Relaxed structures from a DFT study of CH3CH2CH2CH adsorbed on Co(0001)

They can include metastable forms and reference structures, such as a clean host or a free molecule. Learned potentials proposed many of the starting structures, and made any amorphous part.

A slab (C4Co64H8, net moment 103 μB), relaxed in rev-vdW-DF2 with the first 32 atoms held:
76
Lattice="9.913 0 0 -4.9565 8.5849 0 0 0 25" pbc="T T F"
Co 0 1.431 6
Co 2.478 1.431 6
Co 4.957 1.431 6
Co 7.435 1.431 6
Co -1.239 3.577 6
Co 1.239 3.577 6
Co 3.717 3.577 6
Co 6.196 3.577 6
Co -2.478 5.723 6
Co 0 5.723 6
Co 2.478 5.723 6
Co 4.957 5.723 6
Co -3.717 7.87 6
Co -1.239 7.87 6
Co 1.239 7.87 6
Co 3.717 7.87 6
Co 1.239 0.715 8.001
Co 3.717 0.715 8.001
Co 6.196 0.715 8.001
Co 8.674 0.715 8.001
Co 0 2.862 8.001
Co 2.478 2.862 8.001
Co 4.957 2.862 8.001
Co 7.435 2.862 8.001
Co -1.239 5.008 8.001
Co 1.239 5.008 8.001
Co 3.717 5.008 8.001
Co 6.196 5.008 8.001
Co -2.478 7.154 8.001
Co 0 7.154 8.001
Co 2.478 7.154 8.001
Co 4.957 7.154 8.001
Co 0.005 1.426 10.034
Co 2.482 1.425 10.04
Co 4.962 1.432 10.043
Co 7.437 1.43 10.039
Co -1.238 3.577 10.037
Co 1.246 3.571 10.041
Co 3.727 3.57 10.043
Co 6.204 3.572 10.043
Co -2.471 5.712 10.035
Co 0.009 5.721 10.041
Co 2.482 5.718 10.042
Co 4.962 5.713 10.04
Co -3.713 7.863 10.035
Co -1.234 7.866 10.039
Co 1.244 7.863 10.04
Co 3.724 7.864 10.039
Co 1.239 0.709 11.976
Co 3.716 0.708 11.976
Co 6.206 0.687 11.972
Co 8.675 0.719 11.974
Co -0.005 2.858 11.973
Co 2.475 2.856 11.978
Co 4.945 2.852 12.02
Co 7.45 2.851 12.047
Co -1.218 5.015 11.97
Co 1.239 4.999 11.985
Co 3.701 5.023 11.975
Co 6.2 5.02 12.039
Co -2.48 7.143 11.972
Co 4.965 7.142 11.977
Co -0.003 7.151 11.983
Co 2.486 7.152 11.983
C 6.215 3.58 13.36
H 5.197 2.997 13.649
H 7.637 1.248 14.57
H -2.216 4.396 14.708
C 6.687 3.955 14.761
H 6.016 4.754 15.129
C 7.762 1.751 15.544
H -1.15 2.211 15.547
H 5.679 2.318 15.764
C 6.675 2.796 15.776
H 7.74 0.974 16.322
H 6.795 3.235 16.78

A slab (C4Co64H8, net moment 103.2 μB), relaxed in rev-vdW-DF2 with the first 32 atoms held:
76
Lattice="9.913 0 0 -4.9565 8.5849 0 0 0 25" pbc="T T F"
Co 0 1.431 6
Co 2.478 1.431 6
Co 4.957 1.431 6
Co 7.435 1.431 6
Co -1.239 3.577 6
Co 1.239 3.577 6
Co 3.717 3.577 6
Co 6.196 3.577 6
Co -2.478 5.723 6
Co 0 5.723 6
Co 2.478 5.723 6
Co 4.957 5.723 6
Co -3.717 7.87 6
Co -1.239 7.87 6
Co 1.239 7.87 6
Co 3.717 7.87 6
Co 1.239 0.715 8.001
Co 3.717 0.715 8.001
Co 6.196 0.715 8.001
Co 8.674 0.715 8.001
Co 0 2.862 8.001
Co 2.478 2.862 8.001
Co 4.957 2.862 8.001
Co 7.435 2.862 8.001
Co -1.239 5.008 8.001
Co 1.239 5.008 8.001
Co 3.717 5.008 8.001
Co 6.196 5.008 8.001
Co -2.478 7.154 8.001
Co 0 7.154 8.001
Co 2.478 7.154 8.001
Co 4.957 7.154 8.001
Co 4.966 1.427 10.035
Co 7.439 1.429 10.028
Co -1.235 3.574 10.025
Co 3.72 3.568 10.04
Co 6.202 3.575 10.042
Co -2.471 5.72 10.046
Co 0.006 5.718 10.036
Co 2.487 5.721 10.036
Co 4.964 5.717 10.041
Co -3.71 7.864 10.028
Co -1.233 7.862 10.036
Co 1.247 7.865 10.039
Co 3.725 7.862 10.028
Co 0.012 1.428 10.051
Co 2.481 1.423 10.055
Co 1.243 3.571 10.051
Co 3.745 0.692 11.977
Co 6.206 0.713 11.976
Co 8.664 0.704 11.962
Co 0.02 2.853 12.041
Co 2.492 2.863 12.021
Co 4.972 2.856 11.976
Co 7.455 2.857 11.974
Co -1.228 4.995 11.979
Co 1.238 5.032 11.979
Co 3.727 5.013 11.973
Co 6.205 5.007 11.986
Co -2.477 7.162 11.982
Co 0.006 7.151 11.978
Co 2.488 7.153 11.977
Co 4.969 7.164 11.972
Co 1.246 0.729 12.06
C 1.244 2.148 13.402
H 2.257 2.717 13.675
H -0.13 1.136 14.718
C 0.686 1.873 14.789
H 1.564 4.653 14.787
H -0.679 3.545 14.922
H 1.483 1.414 15.405
C 0.161 3.133 15.509
C 1.212 4.215 15.737
H 2.092 3.816 16.267
H 0.801 5.039 16.337
H -0.256 2.807 16.477

A slab (C4Co64H8, net moment 103.1 μB), relaxed in rev-vdW-DF2 with the first 32 atoms held:
76
Lattice="9.913 0 0 -4.9565 8.5849 0 0 0 25" pbc="T T F"
Co 0 1.431 6
Co 2.478 1.431 6
Co 4.957 1.431 6
Co 7.435 1.431 6
Co -1.239 3.577 6
Co 1.239 3.577 6
Co 3.717 3.577 6
Co 6.196 3.577 6
Co -2.478 5.723 6
Co 0 5.723 6
Co 2.478 5.723 6
Co 4.957 5.723 6
Co -3.717 7.87 6
Co -1.239 7.87 6
Co 1.239 7.87 6
Co 3.717 7.87 6
Co 1.239 0.715 8.001
Co 3.717 0.715 8.001
Co 6.196 0.715 8.001
Co 8.674 0.715 8.001
Co 0 2.862 8.001
Co 2.478 2.862 8.001
Co 4.957 2.862 8.001
Co 7.435 2.862 8.001
Co -1.239 5.008 8.001
Co 1.239 5.008 8.001
Co 3.717 5.008 8.001
Co 6.196 5.008 8.001
Co -2.478 7.154 8.001
Co 0 7.154 8.001
Co 2.478 7.154 8.001
Co 4.957 7.154 8.001
Co 2.475 1.426 10.041
Co 4.961 1.427 10.037
Co -1.23 3.573 10.041
Co 1.246 3.57 10.034
Co 3.726 3.574 10.04
Co 6.201 3.572 10.037
Co -2.473 5.722 10.038
Co 0.005 5.721 10.034
Co 2.484 5.719 10.034
Co 4.963 5.715 10.033
Co -3.715 7.874 10.036
Co -1.236 7.867 10.035
Co 1.242 7.867 10.029
Co 3.727 7.874 10.047
Co 0.004 1.423 10.053
Co 7.451 1.424 10.057
Co 3.712 0.712 11.98
Co 6.18 0.71 11.968
Co -0.008 2.903 12.011
Co 2.513 2.867 11.966
Co 4.962 2.854 11.982
Co 7.41 2.878 11.974
Co -1.239 5.017 11.975
Co 1.243 5.013 11.966
Co 3.719 5.009 11.978
Co 6.203 5.008 11.98
Co 2.471 7.14 11.955
Co 4.97 7.116 11.956
Co -2.481 7.162 11.977
Co -0.001 7.154 11.975
Co 1.272 0.696 12.065
Co 8.655 0.7 12.085
C 0.071 1.484 13.342
H 0.366 2.541 13.73
H 8.393 0.1 13.881
C 9.158 0.797 14.397
H 7.864 2.485 14.72
H 9.771 0.063 14.951
C 8.376 1.719 15.333
H 6.611 0.465 15.537
H -0.819 2.26 15.974
C 7.357 0.961 16.178
H 7.843 0.187 16.792
H 6.819 1.64 16.853

A slab (C4Co64H8, net moment 103 μB), relaxed in rev-vdW-DF2 with the first 32 atoms held:
76
Lattice="9.913 0 0 -4.9565 8.5849 0 0 0 25" pbc="T T F"
Co 0 1.431 6
Co 2.478 1.431 6
Co 4.957 1.431 6
Co 7.435 1.431 6
Co -1.239 3.577 6
Co 1.239 3.577 6
Co 3.717 3.577 6
Co 6.196 3.577 6
Co -2.478 5.723 6
Co 0 5.723 6
Co 2.478 5.723 6
Co 4.957 5.723 6
Co -3.717 7.87 6
Co -1.239 7.87 6
Co 1.239 7.87 6
Co 3.717 7.87 6
Co 1.239 0.715 8.001
Co 3.717 0.715 8.001
Co 6.196 0.715 8.001
Co 8.674 0.715 8.001
Co 0 2.862 8.001
Co 2.478 2.862 8.001
Co 4.957 2.862 8.001
Co 7.435 2.862 8.001
Co -1.239 5.008 8.001
Co 1.239 5.008 8.001
Co 3.717 5.008 8.001
Co 6.196 5.008 8.001
Co -2.478 7.154 8.001
Co 0 7.154 8.001
Co 2.478 7.154 8.001
Co 4.957 7.154 8.001
Co 0.013 1.432 10.037
Co 2.479 1.429 10.035
Co 4.962 1.43 10.036
Co 7.443 1.431 10.036
Co -1.227 3.577 10.044
Co 1.245 3.572 10.04
Co 3.721 3.578 10.038
Co 6.204 3.575 10.04
Co -2.472 5.723 10.043
Co 0.009 5.72 10.041
Co 2.481 5.719 10.041
Co 4.965 5.723 10.041
Co -3.711 7.864 10.041
Co -1.231 7.868 10.041
Co 1.246 7.87 10.039
Co 3.723 7.868 10.038
Co 1.245 0.695 11.969
Co 3.718 0.725 11.975
Co 6.201 0.721 11.977
Co 8.683 0.724 11.972
Co 2.498 2.855 12.032
Co 4.953 2.861 11.978
Co 7.449 2.861 11.98
Co -1.261 5.015 11.976
Co 1.241 5.024 12.008
Co 3.747 5.014 11.976
Co 6.2 5.002 11.985
Co -2.471 7.16 11.985
Co 0.003 7.161 11.977
Co 2.484 7.161 11.974
Co 4.958 7.16 11.983
Co -0.006 2.855 12.05
C 1.253 3.569 13.358
H 1.254 4.739 13.639
H 1.033 1.885 14.684
C 1.271 2.959 14.752
H 3.256 5.097 14.774
H 3.398 2.6 14.915
H 0.468 3.43 15.353
C 2.616 3.128 15.49
C 3.032 4.577 15.721
H 2.241 5.147 16.236
H 3.941 4.629 16.337
H 2.525 2.606 16.457

A slab (C4Co64H8, net moment 103 μB), relaxed in rev-vdW-DF2 with the first 32 atoms held:
76
Lattice="9.913 0 0 -4.9565 8.5849 0 0 0 25" pbc="T T F"
Co 0 1.431 6
Co 2.478 1.431 6
Co 4.957 1.431 6
Co 7.435 1.431 6
Co -1.239 3.577 6
Co 1.239 3.577 6
Co 3.717 3.577 6
Co 6.196 3.577 6
Co -2.478 5.723 6
Co 0 5.723 6
Co 2.478 5.723 6
Co 4.957 5.723 6
Co -3.717 7.87 6
Co -1.239 7.87 6
Co 1.239 7.87 6
Co 3.717 7.87 6
Co 1.239 0.715 8.001
Co 3.717 0.715 8.001
Co 6.196 0.715 8.001
Co 8.674 0.715 8.001
Co 0 2.862 8.001
Co 2.478 2.862 8.001
Co 4.957 2.862 8.001
Co 7.435 2.862 8.001
Co -1.239 5.008 8.001
Co 1.239 5.008 8.001
Co 3.717 5.008 8.001
Co 6.196 5.008 8.001
Co -2.478 7.154 8.001
Co 0 7.154 8.001
Co 2.478 7.154 8.001
Co 4.957 7.154 8.001
Co 0.006 1.43 10.043
Co 2.488 1.428 10.041
Co 4.959 1.426 10.042
Co 7.443 1.431 10.041
Co -1.232 3.572 10.041
Co 1.248 3.575 10.041
Co 3.725 3.578 10.039
Co 6.202 3.576 10.038
Co -2.465 5.725 10.037
Co 0.001 5.721 10.034
Co 2.485 5.723 10.035
Co 4.965 5.724 10.036
Co -3.704 7.87 10.043
Co -1.233 7.864 10.04
Co 1.243 7.871 10.037
Co 3.726 7.867 10.04
Co 1.218 0.723 11.976
Co 3.72 0.732 12.009
Co 6.226 0.722 11.975
Co 8.679 0.71 11.985
Co 0.008 2.868 11.985
Co 2.482 2.868 11.977
Co 4.963 2.869 11.974
Co 7.437 2.868 11.983
Co -1.233 4.988 11.969
Co 1.24 5.017 11.975
Co 3.723 5.013 11.977
Co 6.206 5.018 11.972
Co 0.021 7.146 12.029
Co 2.476 7.153 11.976
Co 4.972 7.154 11.98
Co -2.483 7.149 12.052
C -1.221 7.861 13.358
H 3.741 0.445 13.64
H 5.8 0.737 14.732
H -1.47 6.183 14.687
C -1.198 7.249 14.751
H 0.918 6.822 14.87
H -1.973 7.743 15.368
C 0.166 7.373 15.463
C 5.592 0.223 15.686
H 4.836 0.816 16.226
H 6.522 0.244 16.271
H 0.08 6.852 16.431
